Tetragonal LuCoBN from first principles

This crystal was modelled from YCoBN (P4/nmm; itself a constructed crystal) by replacing Y by Lu.

How was it computed?
Structure relaxed by r2SCAN in our DFT code. Relaxed separately: the hybrid HSE06 (our DFT code) and PBEsol (our DFT code).

Computing times, on virtual CPUs of a shared AMD EPYC server
Method | k-points | One run
r2SCAN (our DFT code) | 10×10×5 | 24 s on 1 CPU
PBEsol (our DFT code) | 10×10×5 | 33 s on 1 CPU
MS1 (VASP) | 10×10×5 | not given
r2SCAN+rVV10 (our DFT code) | 10×10×5 | 27 s on 1 CPU
HSE06 (our DFT code) | 8×8×4 | 35 s on 4 CPUs
PBEsol+DMFT (w2dynamics) | 14×14×6 | not given
One run is the wall time to compute the 8-atom cell from scratch, at fixed geometry with those k-points, plus any analysis of its bands, orbitals and charges, which differs between methods. DMFT's k-points and times are for primitive cells, which can have fewer atoms, and one run covers its bands and all the iterations of its loop.

The properties listed below are for a state with no moment on Co. The resistivity is only the part that phonons cause in a perfect, ordered crystal, by the Boltzmann equation with harmonic phonons and no thermal expansion. In tests, half of 74 compounds measured 1.1 to 2 times r2SCAN's value, or 1.2 to 2.1 times PBEsol's, in part from their defects. A quarter measured more, carbides often several times as much, and a few about a third less than was computed. The mean over directions is the inverse of the mean conductivity, and is near a polycrystal's value. HSE06 tends to make a metal's bands too wide and its moments too large, so a GGA is often nearer to measurement.

What does the calculation predict?
Property | Method and value
Formation energy (eV/atom) | r2SCAN gives −1.181, HSE06 gives −0.991, PBEsol gives −1.201
Volume per atom (Å³) | r2SCAN gives 10.64, HSE06 gives 10.63, PBEsol gives 10.48
Resistivity from phonons at 300 K (mean over directions), in μΩ cm | r2SCAN gives 14.9, PBEsol gives 12.3
Bulk modulus (GPa) | HSE06 gives 222, PBEsol gives 221

It has no band gap in r2SCAN, and the states at the Fermi level are mainly Co d. It has none in HSE06 either. Dynamical mean-field theory (PBEsol+DMFT in w2dynamics; U = 8.1 eV and J = 0.88 eV on Co d; a static U of 6 eV on N p; no 4f states) describes the paramagnet at 600 K. Such results depend on U and J, and some true Mott insulators stay metals. The paramagnet is a Fermi liquid. It has a mass enhancement of 1.3 and no large unscreened d moment.

What is known of its stability?
At 0 K, r2SCAN finds no imaginary vibration in a supercell of 256 atoms.

Where are the atoms?
The crystal is tetragonal (P4/nmm). Its primitive cell in extended XYZ format, in Å:
8
Lattice="3.3954 0 0 0 3.3954 0 0 0 7.3822" pbc="T T T"
B 1.698 0 6.259
B 0 1.698 1.124
N 1.698 0 4.743
N 0 1.698 2.639
Co 0 0 0
Co 1.698 1.698 0
Lu 1.698 0 2.466
Lu 0 1.698 4.916